Relaxed structures from a DFT study of Al on Ni's site at the 1/2⟨110⟩ edge dislocation in Ni (Fm-3m)

They can include metastable forms and reference structures, such as a clean host or a free molecule. Learned potentials proposed many of the starting structures, and made any amorphous part.

The host alone in the dipole's cell (Ni744, net moment 478.4 μB), relaxed in RPBE:
744
Lattice="39.1815 0 0 0.065 24.6281 2.177 0 0 8.7077" pbc="T T T"
Ni 5.108 1.244 0.644
Ni 7.734 1.296 0.631
Ni 10.379 1.299 0.629
Ni 13.014 1.258 0.639
Ni 28.682 6.846 0.636
Ni 23.667 6.92 0.635
Ni 26.173 6.865 0.636
Ni 31.192 6.863 0.636
Ni 33.7 6.915 0.635
Ni 21.171 7.009 0.636
Ni 36.201 7.001 0.634
Ni 18.698 7.128 0.649
Ni 38.684 7.111 0.64
Ni 26.06 0.731 0.725
Ni 28.665 0.705 0.728
Ni 31.268 0.728 0.726
Ni 23.459 0.802 0.715
Ni 33.866 0.796 0.716
Ni 20.857 0.911 0.698
Ni 36.463 0.9 0.699
Ni 18.248 1.038 0.679
Ni 39.067 1.021 0.682
Ni 2.495 1.144 0.663
Ni 15.633 1.165 0.658
Ni 1.95 7.242 0.672
Ni 16.267 7.27 0.694
Ni 4.35 7.376 0.751
Ni 13.881 7.39 0.792
Ni 6.726 7.414 0.866
Ni 9.112 7.386 0.933
Ni 11.504 7.395 0.901
Ni 17.029 3.124 1.344
Ni 3.725 3.226 1.322
Ni 14.4 3.247 1.309
Ni 6.372 3.305 1.284
Ni 9.052 3.316 1.261
Ni 11.738 3.307 1.273
Ni 25.068 15.135 1.347
Ni 24.807 2.797 1.403
Ni 27.382 2.752 1.409
Ni 29.956 2.751 1.409
Ni 32.529 2.794 1.404
Ni 22.227 2.881 1.39
Ni 35.106 2.874 1.392
Ni 19.636 2.994 1.37
Ni 37.69 2.981 1.375
Ni 1.107 3.103 1.352
Ni 24.97 8.947 1.364
Ni 27.449 8.913 1.356
Ni 29.93 8.911 1.356
Ni 32.411 8.943 1.363
Ni 22.498 9.021 1.375
Ni 34.887 9.013 1.372
Ni 20.04 9.131 1.393
Ni 37.35 9.117 1.385
Ni 0.614 9.246 1.412
Ni 17.6 9.268 1.424
Ni 32.336 15.127 1.351
Ni 22.64 15.215 1.405
Ni 34.765 15.207 1.407
Ni 3.046 9.382 1.454
Ni 15.171 9.404 1.471
Ni 5.475 9.473 1.51
Ni 12.743 9.474 1.529
Ni 37.196 15.342 1.452
Ni 20.211 15.354 1.45
Ni 0.458 15.472 1.48
Ni 17.768 15.489 1.479
Ni 2.919 15.581 1.495
Ni 15.308 15.595 1.495
Ni 5.393 15.655 1.504
Ni 7.874 15.692 1.512
Ni 10.355 15.694 1.513
Ni 12.834 15.663 1.506
Ni 7.901 9.487 1.557
Ni 10.32 9.48 1.565
Ni 7.706 5.32 1.839
Ni 10.4 5.315 1.826
Ni 4.979 5.29 1.928
Ni 13.115 5.297 1.888
Ni 28.703 17.22 1.934
Ni 18.449 5.08 2.047
Ni 2.304 5.186 2.016
Ni 15.824 5.208 1.991
Ni 26.313 17.205 1.979
Ni 31.092 17.194 1.988
Ni 26.131 4.813 2.101
Ni 28.675 4.793 2.104
Ni 31.218 4.811 2.102
Ni 23.583 4.872 2.093
Ni 33.764 4.868 2.095
Ni 21.026 4.964 2.076
Ni 36.317 4.956 2.081
Ni 38.884 5.065 2.058
Ni 23.775 11.042 2.103
Ni 26.235 10.99 2.083
Ni 28.695 10.974 2.074
Ni 31.156 10.986 2.083
Ni 33.617 11.035 2.101
Ni 21.322 11.14 2.126
Ni 36.073 11.129 2.122
Ni 38.518 11.255 2.146
Ni 23.937 17.223 2.092
Ni 33.468 17.216 2.102
Ni 6.521 23.87 2.143
Ni 9.123 23.899 2.14
Ni 11.728 23.88 2.142
Ni 18.88 11.273 2.152
Ni 1.777 11.389 2.175
Ni 16.441 11.41 2.183
Ni 4.22 11.498 2.208
Ni 13.998 11.509 2.219
Ni 6.668 11.551 2.242
Ni 35.862 17.345 2.189
Ni 21.547 17.353 2.183
Ni 19.109 17.493 2.223
Ni 38.304 17.478 2.225
Ni 1.601 17.592 2.234
Ni 16.632 17.608 2.233
Ni 4.101 17.68 2.233
Ni 6.608 17.737 2.232
Ni 11.627 17.743 2.233
Ni 14.134 17.693 2.233
Ni 9.118 17.758 2.233
Ni 27.404 23.308 2.239
Ni 30.05 23.306 2.238
Ni 24.772 23.355 2.228
Ni 32.678 23.351 2.227
Ni 35.292 23.447 2.207
Ni 22.154 23.455 2.208
Ni 19.539 23.582 2.188
Ni 37.902 23.568 2.189
Ni 1.325 23.69 2.171
Ni 16.931 23.709 2.169
Ni 3.924 23.797 2.154
Ni 14.329 23.814 2.152
Ni 9.111 11.559 2.26
Ni 11.552 11.55 2.251
Ni 1.19 1.083 2.85
Ni 16.941 1.103 2.845
Ni 3.801 1.199 2.83
Ni 14.324 1.217 2.825
Ni 6.419 1.277 2.813
Ni 9.055 1.302 2.806
Ni 11.7 1.285 2.809
Ni 24.92 6.888 2.813
Ni 27.428 6.851 2.813
Ni 29.937 6.85 2.813
Ni 32.447 6.885 2.813
Ni 22.417 6.961 2.812
Ni 34.952 6.954 2.812
Ni 19.931 7.065 2.817
Ni 37.446 7.053 2.812
Ni 0.732 7.174 2.829
Ni 17.476 7.196 2.842
Ni 27.478 13.049 2.788
Ni 29.919 13.046 2.788
Ni 25.034 13.074 2.814
Ni 32.365 13.067 2.815
Ni 34.811 13.142 2.85
Ni 27.362 0.712 2.904
Ni 29.967 0.711 2.905
Ni 24.759 0.761 2.898
Ni 32.567 0.757 2.899
Ni 35.164 0.845 2.885
Ni 22.159 0.853 2.884
Ni 19.553 0.973 2.865
Ni 37.764 0.959 2.868
Ni 3.156 7.313 2.882
Ni 15.07 7.341 2.914
Ni 22.589 13.151 2.85
Ni 20.149 13.279 2.883
Ni 37.252 13.266 2.881
Ni 0.512 13.399 2.909
Ni 17.709 13.417 2.911
Ni 2.961 13.516 2.931
Ni 15.26 13.531 2.935
Ni 5.305 19.762 2.946
Ni 7.85 19.805 2.942
Ni 10.393 19.809 2.942
Ni 12.938 19.773 2.947
Ni 5.539 7.412 2.986
Ni 12.693 7.405 3.028
Ni 5.42 13.593 2.951
Ni 7.882 13.627 2.967
Ni 10.342 13.628 2.97
Ni 12.802 13.6 2.956
Ni 20.641 19.477 3.014
Ni 36.791 19.465 3.01
Ni 0.195 19.583 2.977
Ni 18.051 19.599 2.978
Ni 2.755 19.685 2.958
Ni 15.488 19.701 2.958
Ni 7.917 7.398 3.088
Ni 10.31 7.385 3.107
Ni 34.149 19.347 3.078
Ni 23.294 19.355 3.089
Ni 26.022 19.294 3.191
Ni 28.722 19.288 3.222
Ni 31.426 19.288 3.182
Ni 7.709 3.316 3.446
Ni 10.395 3.313 3.439
Ni 38.987 3.041 3.541
Ni 18.335 3.058 3.535
Ni 2.413 3.166 3.515
Ni 15.718 3.189 3.505
Ni 5.044 3.275 3.48
Ni 13.074 3.287 3.467
Ni 26.209 8.925 3.536
Ni 28.69 8.908 3.532
Ni 31.171 8.922 3.536
Ni 23.733 8.979 3.546
Ni 33.65 8.973 3.544
Ni 26.281 15.124 3.499
Ni 28.701 15.123 3.478
Ni 31.122 15.117 3.502
Ni 28.669 2.746 3.586
Ni 23.518 2.835 3.574
Ni 26.095 2.769 3.583
Ni 31.242 2.767 3.584
Ni 33.817 2.83 3.576
Ni 20.933 2.935 3.557
Ni 36.396 2.925 3.561
Ni 21.267 9.072 3.56
Ni 36.12 9.061 3.554
Ni 18.818 9.197 3.583
Ni 38.575 9.179 3.574
Ni 1.831 9.315 3.608
Ni 16.385 9.34 3.623
Ni 23.854 15.164 3.553
Ni 33.55 15.156 3.557
Ni 21.426 15.282 3.606
Ni 35.979 15.273 3.609
Ni 18.992 15.424 3.644
Ni 38.415 15.409 3.645
Ni 3.975 21.765 3.647
Ni 6.55 21.832 3.638
Ni 11.697 21.841 3.638
Ni 14.274 21.78 3.647
Ni 9.123 21.859 3.636
Ni 4.26 9.437 3.657
Ni 13.957 9.45 3.677
Ni 6.689 9.487 3.714
Ni 9.111 9.482 3.743
Ni 11.531 9.48 3.729
Ni 1.686 15.53 3.666
Ni 16.54 15.546 3.665
Ni 4.155 15.623 3.677
Ni 14.072 15.634 3.678
Ni 6.633 15.678 3.686
Ni 9.114 15.697 3.69
Ni 11.595 15.683 3.687
Ni 32.739 21.32 3.747
Ni 22.067 21.431 3.713
Ni 35.373 21.423 3.711
Ni 37.983 21.548 3.684
Ni 19.453 21.563 3.685
Ni 1.394 21.666 3.663
Ni 16.857 21.684 3.662
Ni 24.707 21.325 3.751
Ni 27.382 21.292 3.781
Ni 30.069 21.288 3.779
Ni 9.055 5.318 4.001
Ni 11.751 5.312 4.022
Ni 6.346 5.315 4.052
Ni 14.48 5.262 4.12
Ni 27.506 17.217 4.121
Ni 29.9 17.211 4.126
Ni 19.741 5.019 4.241
Ni 37.598 5.008 4.248
Ni 0.997 5.125 4.218
Ni 17.145 5.144 4.201
Ni 3.63 5.245 4.156
Ni 25.125 17.199 4.21
Ni 32.28 17.189 4.22
Ni 24.858 4.838 4.275
Ni 27.403 4.798 4.28
Ni 29.946 4.797 4.28
Ni 32.491 4.835 4.277
Ni 22.306 4.915 4.263
Ni 35.04 4.909 4.266
Ni 25.004 11.011 4.269
Ni 27.465 10.979 4.253
Ni 29.925 10.976 4.253
Ni 32.387 11.005 4.269
Ni 22.547 11.085 4.291
Ni 34.846 11.077 4.288
Ni 20.1 11.204 4.315
Ni 37.297 11.19 4.31
Ni 0.557 11.322 4.337
Ni 17.66 11.343 4.344
Ni 22.746 17.28 4.321
Ni 34.66 17.274 4.329
Ni 2.625 23.747 4.339
Ni 5.222 23.839 4.325
Ni 15.629 23.765 4.337
Ni 7.821 23.89 4.318
Ni 10.426 23.895 4.318
Ni 13.029 23.852 4.323
Ni 2.997 11.449 4.368
Ni 5.444 11.532 4.402
Ni 12.774 11.536 4.413
Ni 15.22 11.467 4.377
Ni 7.89 11.559 4.431
Ni 10.331 11.557 4.436
Ni 20.334 17.426 4.386
Ni 37.077 17.414 4.389
Ni 0.358 17.538 4.409
Ni 2.849 17.64 4.411
Ni 17.874 17.554 4.407
Ni 5.354 17.713 4.409
Ni 12.881 17.723 4.41
Ni 15.385 17.654 4.41
Ni 7.863 17.752 4.409
Ni 10.373 17.755 4.41
Ni 26.085 23.325 4.411
Ni 28.727 23.302 4.417
Ni 31.367 23.322 4.411
Ni 23.462 23.399 4.395
Ni 33.986 23.393 4.394
Ni 20.846 23.517 4.374
Ni 36.598 23.506 4.375
Ni 18.234 23.647 4.355
Ni 39.205 23.63 4.357
Ni 18.248 1.038 5.032
Ni 39.067 1.021 5.036
Ni 2.495 1.144 5.017
Ni 5.109 1.244 4.998
Ni 15.633 1.165 5.012
Ni 7.734 1.296 4.984
Ni 10.379 1.298 4.983
Ni 13.014 1.258 4.993
Ni 28.682 6.846 4.989
Ni 23.667 6.92 4.989
Ni 26.173 6.865 4.99
Ni 31.192 6.863 4.99
Ni 33.7 6.915 4.989
Ni 21.171 7.009 4.99
Ni 36.201 7.001 4.988
Ni 18.698 7.128 5.003
Ni 38.684 7.111 4.994
Ni 1.95 7.242 5.026
Ni 16.267 7.27 5.048
Ni 28.699 13.046 4.961
Ni 23.811 13.104 5.009
Ni 26.257 13.056 4.975
Ni 31.141 13.051 4.976
Ni 33.589 13.097 5.01
Ni 21.368 13.211 5.044
Ni 36.033 13.2 5.043
Ni 26.06 0.731 5.079
Ni 28.665 0.705 5.082
Ni 31.268 0.728 5.08
Ni 23.459 0.802 5.069
Ni 33.866 0.796 5.069
Ni 20.857 0.911 5.052
Ni 36.463 0.9 5.053
Ni 4.35 7.376 5.105
Ni 13.881 7.39 5.146
Ni 18.93 13.349 5.075
Ni 38.473 13.333 5.072
Ni 1.735 13.461 5.097
Ni 16.486 13.479 5.1
Ni 4.189 13.561 5.118
Ni 6.651 13.615 5.137
Ni 9.112 13.631 5.148
Ni 11.572 13.618 5.142
Ni 14.032 13.571 5.123
Ni 1.477 19.636 5.143
Ni 4.031 19.727 5.128
Ni 14.212 19.741 5.128
Ni 16.768 19.653 5.144
Ni 6.578 19.788 5.12
Ni 9.121 19.812 5.119
Ni 11.665 19.796 5.121
Ni 6.726 7.414 5.22
Ni 21.957 19.413 5.221
Ni 35.48 19.403 5.214
Ni 19.341 19.54 5.17
Ni 38.089 19.525 5.168
Ni 9.112 7.386 5.287
Ni 11.504 7.395 5.255
Ni 24.655 19.314 5.321
Ni 32.792 19.306 5.309
Ni 27.376 19.29 5.393
Ni 30.069 19.285 5.389
Ni 6.372 3.305 5.638
Ni 9.051 3.316 5.615
Ni 11.738 3.307 5.626
Ni 22.227 2.881 5.744
Ni 35.106 2.874 5.746
Ni 19.636 2.994 5.724
Ni 37.69 2.981 5.728
Ni 1.107 3.103 5.706
Ni 17.029 3.124 5.698
Ni 3.725 3.226 5.675
Ni 14.4 3.247 5.663
Ni 24.97 8.947 5.717
Ni 27.449 8.913 5.71
Ni 29.93 8.911 5.71
Ni 32.411 8.943 5.716
Ni 22.498 9.021 5.729
Ni 34.887 9.013 5.726
Ni 20.04 9.131 5.746
Ni 37.35 9.117 5.739
Ni 25.068 15.135 5.701
Ni 27.492 15.124 5.66
Ni 29.911 15.119 5.662
Ni 32.336 15.127 5.705
Ni 24.807 2.797 5.757
Ni 27.382 2.752 5.762
Ni 29.956 2.751 5.763
Ni 32.529 2.794 5.758
Ni 0.614 9.246 5.765
Ni 17.6 9.268 5.777
Ni 3.046 9.382 5.808
Ni 15.171 9.404 5.825
Ni 22.64 15.215 5.758
Ni 34.765 15.207 5.761
Ni 37.196 15.342 5.806
Ni 20.211 15.354 5.804
Ni 0.458 15.472 5.834
Ni 17.768 15.489 5.833
Ni 2.919 15.581 5.849
Ni 15.308 15.595 5.849
Ni 18.153 21.625 5.85
Ni 2.686 21.719 5.832
Ni 15.564 21.736 5.831
Ni 5.263 21.803 5.819
Ni 12.985 21.815 5.818
Ni 7.837 21.851 5.813
Ni 10.41 21.855 5.813
Ni 5.475 9.473 5.864
Ni 7.901 9.487 5.911
Ni 10.32 9.48 5.919
Ni 12.743 9.474 5.883
Ni 5.393 15.655 5.858
Ni 7.874 15.692 5.866
Ni 10.355 15.694 5.867
Ni 12.834 15.663 5.86
Ni 26.041 21.301 5.946
Ni 31.408 21.295 5.942
Ni 23.383 21.371 5.908
Ni 34.059 21.365 5.905
Ni 20.757 21.497 5.875
Ni 36.68 21.485 5.873
Ni 0.1 21.609 5.85
Ni 28.726 21.289 5.962
Ni 7.706 5.32 6.192
Ni 10.4 5.315 6.18
Ni 13.115 5.297 6.241
Ni 15.824 5.207 6.345
Ni 4.98 5.29 6.282
Ni 26.313 17.205 6.333
Ni 28.703 17.22 6.288
Ni 31.092 17.194 6.342
Ni 23.583 4.872 6.447
Ni 33.764 4.868 6.449
Ni 21.026 4.964 6.43
Ni 36.317 4.956 6.435
Ni 18.449 5.08 6.401
Ni 38.884 5.065 6.412
Ni 2.304 5.186 6.37
Ni 26.235 10.99 6.437
Ni 28.695 10.974 6.428
Ni 31.156 10.986 6.437
Ni 23.937 17.223 6.446
Ni 26.131 4.813 6.455
Ni 28.675 4.793 6.457
Ni 31.218 4.811 6.456
Ni 23.775 11.042 6.457
Ni 33.617 11.035 6.455
Ni 21.322 11.14 6.479
Ni 36.073 11.129 6.476
Ni 18.88 11.273 6.506
Ni 38.518 11.255 6.5
Ni 1.777 11.389 6.529
Ni 16.441 11.41 6.537
Ni 33.468 17.216 6.456
Ni 35.862 17.345 6.543
Ni 21.547 17.353 6.537
Ni 19.539 23.582 6.542
Ni 37.902 23.568 6.542
Ni 1.325 23.69 6.525
Ni 16.931 23.709 6.522
Ni 3.924 23.797 6.508
Ni 14.329 23.814 6.506
Ni 6.521 23.87 6.497
Ni 9.123 23.899 6.494
Ni 11.728 23.88 6.496
Ni 4.22 11.498 6.562
Ni 13.998 11.509 6.572
Ni 6.668 11.551 6.596
Ni 9.111 11.559 6.614
Ni 11.552 11.55 6.605
Ni 19.109 17.493 6.577
Ni 38.304 17.478 6.579
Ni 1.601 17.592 6.588
Ni 16.632 17.608 6.587
Ni 4.101 17.68 6.587
Ni 6.608 17.737 6.586
Ni 11.627 17.743 6.587
Ni 14.134 17.693 6.587
Ni 9.118 17.758 6.586
Ni 27.404 23.308 6.592
Ni 30.05 23.306 6.592
Ni 24.772 23.355 6.581
Ni 32.678 23.351 6.581
Ni 35.292 23.447 6.561
Ni 22.154 23.455 6.562
Ni 27.478 13.049 7.142
Ni 29.919 13.046 7.142
Ni 35.164 0.845 7.239
Ni 22.159 0.853 7.238
Ni 19.553 0.973 7.219
Ni 37.764 0.959 7.221
Ni 1.19 1.083 7.204
Ni 16.941 1.103 7.199
Ni 3.801 1.199 7.184
Ni 14.324 1.217 7.179
Ni 6.419 1.277 7.167
Ni 9.056 1.302 7.159
Ni 11.699 1.285 7.164
Ni 24.92 6.888 7.167
Ni 27.428 6.851 7.166
Ni 29.937 6.85 7.167
Ni 32.447 6.885 7.167
Ni 22.417 6.961 7.166
Ni 34.952 6.954 7.165
Ni 19.931 7.065 7.171
Ni 37.446 7.053 7.166
Ni 0.732 7.174 7.182
Ni 17.476 7.196 7.196
Ni 3.156 7.313 7.236
Ni 25.034 13.074 7.168
Ni 32.365 13.067 7.169
Ni 34.811 13.142 7.204
Ni 22.589 13.151 7.204
Ni 20.149 13.279 7.237
Ni 37.252 13.266 7.235
Ni 27.362 0.712 7.258
Ni 29.967 0.711 7.259
Ni 24.759 0.761 7.252
Ni 32.567 0.757 7.253
Ni 15.07 7.341 7.268
Ni 5.539 7.412 7.339
Ni 0.512 13.399 7.263
Ni 17.709 13.417 7.265
Ni 2.961 13.516 7.285
Ni 15.26 13.531 7.288
Ni 5.42 13.593 7.305
Ni 7.882 13.627 7.321
Ni 10.342 13.628 7.324
Ni 12.802 13.6 7.31
Ni 0.195 19.583 7.331
Ni 18.051 19.599 7.332
Ni 2.755 19.685 7.312
Ni 15.488 19.701 7.312
Ni 5.305 19.762 7.3
Ni 7.85 19.805 7.296
Ni 10.393 19.809 7.296
Ni 12.938 19.773 7.301
Ni 7.917 7.398 7.442
Ni 12.693 7.405 7.382
Ni 34.148 19.347 7.432
Ni 23.294 19.355 7.442
Ni 20.641 19.477 7.368
Ni 36.791 19.465 7.364
Ni 10.31 7.385 7.46
Ni 26.022 19.294 7.545
Ni 31.426 19.287 7.536
Ni 28.722 19.288 7.576
Ni 5.044 3.275 7.834
Ni 7.709 3.316 7.799
Ni 10.396 3.313 7.793
Ni 13.074 3.287 7.821
Ni 28.701 15.123 7.832
Ni 28.669 2.746 7.94
Ni 23.518 2.835 7.928
Ni 26.095 2.769 7.937
Ni 31.242 2.767 7.938
Ni 33.817 2.83 7.93
Ni 20.933 2.935 7.911
Ni 36.396 2.925 7.915
Ni 38.987 3.041 7.895
Ni 18.335 3.058 7.889
Ni 2.413 3.167 7.869
Ni 15.718 3.189 7.859
Ni 26.209 8.926 7.89
Ni 28.69 8.908 7.886
Ni 31.171 8.922 7.889
Ni 23.733 8.979 7.9
Ni 33.65 8.973 7.898
Ni 21.267 9.072 7.913
Ni 36.12 9.061 7.908
Ni 18.818 9.197 7.937
Ni 38.575 9.179 7.927
Ni 26.281 15.124 7.853
Ni 31.122 15.117 7.856
Ni 23.854 15.164 7.907
Ni 33.551 15.156 7.911
Ni 1.831 9.315 7.962
Ni 16.385 9.34 7.976
Ni 4.26 9.437 8.011
Ni 13.957 9.45 8.031
Ni 21.426 15.282 7.96
Ni 35.979 15.273 7.962
Ni 18.992 15.424 7.997
Ni 38.415 15.409 7.999
Ni 1.686 15.53 8.019
Ni 16.54 15.546 8.019
Ni 4.155 15.623 8.031
Ni 14.072 15.634 8.032
Ni 6.633 15.678 8.039
Ni 9.114 15.697 8.044
Ni 11.595 15.683 8.041
Ni 37.983 21.548 8.038
Ni 19.453 21.563 8.038
Ni 1.394 21.666 8.017
Ni 16.857 21.684 8.016
Ni 3.975 21.765 8.001
Ni 6.55 21.832 7.992
Ni 11.697 21.841 7.992
Ni 14.274 21.78 8
Ni 9.123 21.859 7.99
Ni 6.689 9.487 8.068
Ni 9.111 9.482 8.097
Ni 11.531 9.48 8.083
Ni 24.707 21.325 8.104
Ni 27.382 21.292 8.135
Ni 30.069 21.288 8.133
Ni 32.739 21.32 8.101
Ni 22.067 21.431 8.067
Ni 35.373 21.423 8.065
Ni 6.346 5.315 8.405
Ni 9.054 5.318 8.355
Ni 11.751 5.312 8.377
Ni 3.63 5.245 8.51
Ni 14.48 5.262 8.473
Ni 27.506 17.217 8.475
Ni 29.9 17.211 8.48
Ni 24.858 4.838 8.629
Ni 27.403 4.798 8.634
Ni 29.946 4.797 8.634
Ni 32.491 4.835 8.63
Ni 22.306 4.915 8.616
Ni 35.04 4.909 8.62
Ni 19.741 5.019 8.595
Ni 37.598 5.008 8.602
Ni 0.997 5.125 8.571
Ni 17.145 5.144 8.555
Ni 25.004 11.011 8.623
Ni 27.465 10.979 8.607
Ni 29.925 10.976 8.607
Ni 32.387 11.005 8.622
Ni 22.547 11.085 8.645
Ni 34.846 11.077 8.642
Ni 25.125 17.2 8.563
Ni 32.28 17.189 8.574
Ni 20.1 11.204 8.669
Ni 37.297 11.19 8.664
Ni 0.557 11.322 8.691
Ni 17.66 11.343 8.698
Ni 2.997 11.449 8.722
Ni 15.22 11.467 8.731
Ni 22.746 17.28 8.675
Ni 34.66 17.274 8.683
Ni 20.334 17.426 8.739
Ni 37.077 17.414 8.743
Ni 23.462 23.399 8.749
Ni 33.986 23.393 8.748
Ni 20.846 23.517 8.728
Ni 36.598 23.506 8.728
Ni 18.234 23.647 8.709
Ni 39.205 23.63 8.71
Ni 2.625 23.747 8.693
Ni 5.222 23.839 8.679
Ni 15.629 23.765 8.69
Ni 7.821 23.89 8.672
Ni 10.426 23.895 8.671
Ni 13.029 23.852 8.677
Ni 5.444 11.532 8.756
Ni 12.774 11.536 8.767
Ni 7.89 11.559 8.785
Ni 10.331 11.557 8.79
Ni 0.358 17.538 8.763
Ni 2.849 17.64 8.765
Ni 17.874 17.554 8.761
Ni 5.354 17.713 8.763
Ni 12.881 17.723 8.764
Ni 15.385 17.654 8.764
Ni 7.863 17.752 8.763
Ni 10.373 17.755 8.764
Ni 26.085 23.325 8.765
Ni 28.727 23.303 8.771
Ni 31.367 23.322 8.765
Ni 28.699 13.046 9.315
Ni 26.257 13.056 9.329
Ni 31.141 13.051 9.33
Ni 23.811 13.104 9.363
Ni 33.589 13.097 9.363
Ni 21.368 13.211 9.398
Ni 36.033 13.2 9.397
Ni 18.93 13.349 9.428
Ni 38.473 13.333 9.426
Ni 1.735 13.461 9.451
Ni 16.486 13.479 9.454
Ni 4.189 13.561 9.472
Ni 6.651 13.615 9.491
Ni 9.112 13.631 9.502
Ni 11.572 13.618 9.495
Ni 14.032 13.571 9.476
Ni 19.341 19.54 9.524
Ni 38.089 19.525 9.522
Ni 1.477 19.636 9.497
Ni 4.031 19.727 9.482
Ni 14.212 19.741 9.482
Ni 16.768 19.653 9.497
Ni 6.578 19.788 9.474
Ni 9.121 19.812 9.472
Ni 11.665 19.796 9.475
Ni 21.957 19.413 9.575
Ni 35.48 19.403 9.568
Ni 24.655 19.314 9.675
Ni 27.376 19.29 9.747
Ni 30.069 19.285 9.743
Ni 32.792 19.306 9.663
Ni 27.492 15.124 10.014
Ni 29.911 15.119 10.015
Ni 20.757 21.497 10.229
Ni 36.68 21.485 10.227
Ni 0.1 21.609 10.204
Ni 18.153 21.625 10.204
Ni 2.686 21.719 10.185
Ni 15.564 21.736 10.184
Ni 5.263 21.803 10.173
Ni 12.985 21.815 10.172
Ni 7.837 21.851 10.167
Ni 10.41 21.855 10.167
Ni 26.041 21.301 10.3
Ni 28.726 21.289 10.316
Ni 31.408 21.295 10.296
Ni 23.383 21.371 10.262
Ni 34.059 21.365 10.259
